Relaxed structures: F-43m CdTe(111)A on P63/mmc MoS2(0001)

4 cells of CdTe(111)A on 9 of MoS2(0001), with [1-10] along [11-20]; the film is strained by +3.2% and +3.2% in the plane and −2.4% along its normal. The learned potential PET-MAD placed the film on the substrate, for up to three pairs of terminations. DFT then relaxed up to 6 Å on each side of the interface, with the rest of the substrate held and the rest of the film rigid, and the same atoms of each slab alone.

The interface (24 Cd, 36 Mo, 72 S and 24 Te atoms), relaxed in r2SCAN+rVV10:
156
Lattice="9.5243 0 0 -4.7622 8.2483 0 0 0 60.48" pbc="T T F"
S 1.586 0.918 7.406
S 4.761 0.918 7.406
S 7.936 0.918 7.406
S -0.001 3.667 7.406
S 3.174 3.667 7.406
S 6.348 3.667 7.406
S -1.589 6.417 7.406
S 1.586 6.417 7.406
S 4.761 6.417 7.406
Mo -0.002 1.833 8.962
Mo 3.173 1.833 8.962
Mo 6.347 1.833 8.962
Mo -1.59 4.583 8.962
Mo 1.585 4.583 8.962
Mo 4.76 4.583 8.962
Mo -3.177 7.332 8.962
Mo -0.002 7.332 8.962
Mo 3.173 7.332 8.962
S 1.585 0.918 10.517
S 4.76 0.918 10.517
S 7.935 0.918 10.517
S -0.002 3.668 10.517
S 3.173 3.668 10.517
S 6.348 3.668 10.517
S -1.589 6.417 10.517
S 1.585 6.417 10.517
S 4.76 6.417 10.517
S 0 1.833 13.567
S 3.175 1.833 13.567
S 6.349 1.833 13.567
S -1.587 4.582 13.567
S 1.587 4.582 13.567
S 4.762 4.582 13.567
S -3.175 7.332 13.567
S 0 7.332 13.567
S 3.175 7.332 13.567
Mo 1.587 0.916 15.123
Mo 4.762 0.916 15.123
Mo 7.937 0.916 15.123
Mo 0 3.666 15.123
Mo 3.175 3.666 15.123
Mo 6.349 3.666 15.123
Mo -1.587 6.415 15.123
Mo 1.587 6.415 15.123
Mo 4.762 6.415 15.123
S 0 1.833 16.679
S 3.175 1.833 16.679
S 6.349 1.833 16.679
S -1.587 4.582 16.679
S 1.587 4.582 16.679
S 4.762 4.582 16.679
S -3.175 7.332 16.679
S 0 7.332 16.679
S 3.175 7.332 16.679
S 1.587 0.916 19.768
S 4.762 0.916 19.768
S 7.937 0.916 19.768
S 0 3.666 19.768
S 3.175 3.666 19.768
S 6.349 3.666 19.768
S -1.587 6.415 19.768
S 1.587 6.415 19.768
S 4.762 6.415 19.768
Mo 0 1.833 21.324
Mo 3.175 1.833 21.324
Mo 6.349 1.833 21.324
Mo -1.587 4.582 21.324
Mo 1.587 4.582 21.324
Mo 4.762 4.582 21.324
Mo -3.175 7.332 21.324
Mo 0 7.332 21.324
Mo 3.175 7.332 21.324
S 1.587 0.916 22.88
S 4.762 0.916 22.88
S 7.937 0.916 22.88
S 0 3.666 22.88
S 3.175 3.666 22.88
S 6.349 3.666 22.88
S -1.587 6.415 22.88
S 1.587 6.415 22.88
S 4.762 6.415 22.88
S 0.008 1.837 25.93
S 3.175 1.829 25.937
S 6.343 1.837 25.931
S 1.585 4.569 25.933
S 4.766 4.568 25.931
S -3.163 7.33 25.93
S -0.01 7.33 25.933
S 3.175 7.328 25.907
S -1.587 4.579 25.954
Mo 1.587 0.912 27.491
Mo 4.763 0.914 27.49
Mo 7.939 0.912 27.466
Mo 0.003 3.659 27.503
Mo 3.176 3.661 27.491
Mo 6.347 3.66 27.501
Mo -1.588 6.415 27.503
Mo 1.59 6.413 27.468
Mo 4.763 6.413 27.467
S -0.008 1.814 29.042
S 6.359 1.815 29.042
S 1.597 4.591 29.044
S 4.755 4.593 29.042
S -3.191 7.328 29.042
S 0.016 7.329 29.044
S 3.176 7.329 29.005
S 3.175 1.828 29.054
S -1.588 4.577 29.064
Cd -1.466 4.637 32.239
Cd 5.509 0.211 32.36
Cd 2.971 4.631 32.36
Te 0.752 2.971 32.453
Te 5.509 3.157 32.49
Te -1.814 7.392 32.458
Te 3.306 7.384 32.501
Cd 0.746 3.145 35.289
Cd -1.641 7.279 35.292
Cd 3.134 7.28 35.329
Cd 5.513 3.155 35.354
Te 3.126 1.78 36.165
Te 7.891 1.784 36.172
Te 0.74 5.901 36.157
Te 5.511 5.903 36.173
Cd 3.134 1.774 39.001
Cd 7.896 1.774 39.001
Cd 0.753 5.899 39.001
Cd 5.515 5.899 39.001
Te 0.754 0.4 39.842
Te 5.516 0.4 39.842
Te -1.627 4.524 39.842
Te 3.135 4.524 39.842
Cd 0.753 0.4 42.679
Cd 5.515 0.4 42.679
Cd -1.628 4.524 42.679
Cd 3.134 4.524 42.679
Te 0.754 3.149 43.519
Te 5.516 3.149 43.519
Te -1.627 7.273 43.519
Te 3.135 7.273 43.519
Cd 0.753 3.149 46.356
Cd 5.515 3.149 46.356
Cd -1.628 7.273 46.356
Cd 3.134 7.273 46.356
Te 3.135 1.774 47.197
Te 7.897 1.774 47.197
Te 0.754 5.899 47.197
Te 5.516 5.899 47.197
Cd 3.379 1.914 50.046
Cd 7.635 1.917 50.058
Cd 5.513 5.616 50.058
Cd 0.753 5.896 50.068
Te 0.744 0.402 50.365
Te 5.505 0.364 51.047
Te -1.602 4.54 51.039
Te 3.102 4.535 51.043
Cd 0.923 0.495 53.073

The strained slab of F-43m CdTe(111)A alone (24 Cd and 24 Te atoms), relaxed in r2SCAN+rVV10:
48
Lattice="9.5243 0 0 -4.7622 8.2483 0 0 0 34.56" pbc="T T F"
Cd 5.495 0.197 6.988
Te 0.742 2.966 6.969
Te 5.504 3.152 7
Cd -1.466 4.637 6.988
Cd 2.957 4.624 6.988
Te -1.826 7.384 6.974
Te 3.285 7.371 6.971
Cd 0.745 3.134 9.805
Cd -1.65 7.284 9.809
Cd 3.141 7.284 9.807
Cd 5.508 3.151 9.864
Te 3.124 1.779 10.69
Te 7.885 1.779 10.69
Te 0.742 5.902 10.669
Te 5.504 5.901 10.69
Cd 3.122 1.777 13.516
Cd 7.884 1.777 13.516
Cd 0.741 5.901 13.516
Cd 5.503 5.901 13.516
Te 0.741 0.403 14.357
Te 5.504 0.403 14.357
Te -1.64 4.527 14.357
Te 3.123 4.527 14.357
Cd 0.741 0.403 17.194
Cd 5.503 0.403 17.194
Cd -1.64 4.527 17.194
Cd 3.122 4.527 17.194
Te 0.741 3.152 18.035
Te 5.504 3.152 18.035
Te -1.64 7.276 18.035
Te 3.123 7.276 18.035
Cd 0.741 3.152 20.872
Cd 5.503 3.152 20.872
Cd -1.64 7.276 20.872
Cd 3.122 7.276 20.872
Te 3.123 1.777 21.712
Te 7.885 1.777 21.712
Te 0.741 5.902 21.712
Te 5.504 5.902 21.712
Cd 3.367 1.917 24.561
Cd 7.623 1.92 24.573
Cd 5.5 5.619 24.573
Cd 0.741 5.899 24.583
Te 0.731 0.404 24.88
Te 5.493 0.367 25.562
Te -1.614 4.543 25.554
Te 3.09 4.538 25.558
Cd 0.911 0.498 27.588

The interface (24 Cd, 36 Mo, 72 S and 24 Te atoms), relaxed in r2SCAN+rVV10:
156
Lattice="9.5243 0 0 -4.7622 8.2483 0 0 0 57.6" pbc="T T F"
S 1.586 0.918 6.668
S 4.761 0.918 6.668
S 7.936 0.918 6.668
S -0.001 3.667 6.668
S 3.174 3.667 6.668
S 6.348 3.667 6.668
S -1.589 6.417 6.668
S 1.586 6.417 6.668
S 4.761 6.417 6.668
Mo -0.002 1.833 8.224
Mo 3.173 1.833 8.224
Mo 6.347 1.833 8.224
Mo -1.59 4.583 8.224
Mo 1.585 4.583 8.224
Mo 4.76 4.583 8.224
Mo -3.177 7.332 8.224
Mo -0.002 7.332 8.224
Mo 3.173 7.332 8.224
S 1.585 0.918 9.78
S 4.76 0.918 9.78
S 7.935 0.918 9.78
S -0.002 3.668 9.78
S 3.173 3.668 9.78
S 6.348 3.668 9.78
S -1.589 6.417 9.78
S 1.585 6.417 9.78
S 4.76 6.417 9.78
S 0 1.833 12.829
S 3.175 1.833 12.829
S 6.349 1.833 12.829
S -1.587 4.582 12.829
S 1.587 4.582 12.829
S 4.762 4.582 12.829
S -3.175 7.332 12.829
S 0 7.332 12.829
S 3.175 7.332 12.829
Mo 1.587 0.916 14.385
Mo 4.762 0.916 14.385
Mo 7.937 0.916 14.385
Mo 0 3.666 14.385
Mo 3.175 3.666 14.385
Mo 6.349 3.666 14.385
Mo -1.587 6.415 14.385
Mo 1.587 6.415 14.385
Mo 4.762 6.415 14.385
S 0 1.833 15.941
S 3.175 1.833 15.941
S 6.349 1.833 15.941
S -1.587 4.582 15.941
S 1.587 4.582 15.941
S 4.762 4.582 15.941
S -3.175 7.332 15.941
S 0 7.332 15.941
S 3.175 7.332 15.941
S 1.587 0.916 19.031
S 4.762 0.916 19.031
S 7.937 0.916 19.031
S 0 3.666 19.031
S 3.175 3.666 19.031
S 6.349 3.666 19.031
S -1.587 6.415 19.031
S 1.587 6.415 19.031
S 4.762 6.415 19.031
Mo 0 1.833 20.586
Mo 3.175 1.833 20.586
Mo 6.349 1.833 20.586
Mo -1.587 4.582 20.586
Mo 1.587 4.582 20.586
Mo 4.762 4.582 20.586
Mo -3.175 7.332 20.586
Mo 0 7.332 20.586
Mo 3.175 7.332 20.586
S 1.587 0.916 22.142
S 4.762 0.916 22.142
S 7.937 0.916 22.142
S 0 3.666 22.142
S 3.175 3.666 22.142
S 6.349 3.666 22.142
S -1.587 6.415 22.142
S 1.587 6.415 22.142
S 4.762 6.415 22.142
S 0.013 1.917 25.204
S 3.186 1.9 25.211
S 6.354 1.908 25.211
S -1.567 4.663 25.222
S 1.579 4.662 25.212
S 4.771 4.652 25.205
S -3.16 7.416 25.196
S 0.008 7.403 25.219
S 3.175 7.413 25.194
Mo 4.769 6.521 26.749
Mo 1.585 0.987 26.77
Mo 4.771 0.984 26.776
Mo 7.959 0.988 26.762
Mo 0.011 3.739 26.772
Mo 3.16 3.738 26.756
Mo 6.372 3.739 26.768
Mo -1.586 6.5 26.764
Mo 1.602 6.493 26.762
S 0.008 1.88 28.349
S 3.172 1.906 28.318
S 6.376 1.896 28.312
S -1.585 4.67 28.35
S 1.607 4.662 28.35
S 4.755 4.679 28.25
S 0.011 7.403 28.337
S 3.206 7.423 28.343
S -3.196 7.423 28.351
Cd 0.013 0.249 30.648
Te 4.91 3.492 30.846
Cd -2.004 4.696 31.194
Cd 2.29 4.441 31.388
Te 0.063 2.989 32.204
Te -2.423 7.235 32.342
Te 2.724 7.002 32.384
Cd 0.174 8.04 32.358
Te 5.793 2.321 33.164
Cd 0.056 2.972 35.127
Cd -2.289 7.03 35.208
Cd 2.449 7.045 35.246
Cd 4.735 2.989 35.621
Te 2.448 1.559 36.161
Te 7.21 1.559 36.161
Te 0.067 5.684 36.161
Te 4.829 5.684 36.161
Cd 2.447 1.559 38.998
Cd 7.209 1.559 38.998
Cd 0.066 5.683 38.998
Cd 4.828 5.683 38.998
Te 0.067 0.185 39.839
Te 4.829 0.185 39.839
Te -2.315 4.309 39.839
Te 2.448 4.309 39.839
Cd 0.066 0.184 42.676
Cd 4.828 0.184 42.676
Cd -2.315 4.309 42.676
Cd 2.447 4.309 42.676
Te 0.066 2.934 43.517
Te 4.829 2.934 43.517
Te -2.315 7.058 43.517
Te 2.448 7.058 43.517
Cd 0.066 2.934 46.354
Cd 4.828 2.934 46.354
Cd -2.315 7.058 46.354
Cd 2.447 7.058 46.354
Te 7.21 1.56 47.122
Te 2.448 1.574 47.208
Te 0.078 5.677 47.205
Te 4.816 5.676 47.207
Cd 2.46 0.924 49.963
Cd 7.225 1.564 49.957
Cd -0.473 6.011 49.961
Cd 5.403 6.005 49.955
Te 0.023 0.216 51.082
Te 4.898 0.225 51.082
Te -2.297 4.251 51.086

The strained slab of F-43m CdTe(111)A alone (24 Cd and 24 Te atoms), relaxed in r2SCAN+rVV10:
48
Lattice="9.5243 0 0 -4.7622 8.2483 0 0 0 34.56" pbc="T T F"
Te 0.128 5.891 6.6
Cd 4.885 0.066 8.285
Cd -1.973 4.687 8.286
Cd 2.226 4.678 8.289
Te 4.879 3.147 8.851
Cd 0.121 0.395 9.394
Te 0.118 3.117 9.487
Te -2.282 7.285 9.493
Te 2.526 7.283 9.488
Cd 4.887 3.142 11.813
Cd 0.124 3.134 12.302
Cd -2.267 7.274 12.307
Cd 2.514 7.273 12.303
Te 2.503 1.77 13.014
Te 7.265 1.77 13.014
Te 0.122 5.895 13.014
Te 4.884 5.895 13.014
Cd 2.503 1.77 15.851
Cd 7.265 1.77 15.851
Cd 0.121 5.894 15.851
Cd 4.884 5.894 15.851
Te 0.122 0.396 16.692
Te 4.884 0.396 16.692
Te -2.259 4.52 16.692
Te 2.503 4.52 16.692
Cd 0.121 0.396 19.528
Cd 4.884 0.396 19.528
Cd -2.26 4.52 19.528
Cd 2.503 4.52 19.528
Te 0.122 3.145 20.369
Te 4.884 3.145 20.369
Te -2.259 7.269 20.369
Te 2.503 7.269 20.369
Cd 0.121 3.145 23.206
Cd 4.884 3.145 23.206
Cd -2.26 7.269 23.206
Cd 2.503 7.269 23.206
Te 7.265 1.771 23.975
Te 2.504 1.785 24.06
Te 0.134 5.888 24.057
Te 4.871 5.887 24.059
Cd 2.515 1.135 26.815
Cd 7.28 1.776 26.81
Cd -0.418 6.223 26.813
Cd 5.459 6.216 26.808
Te 0.078 0.428 27.935
Te 4.953 0.436 27.934
Te -2.242 4.462 27.938
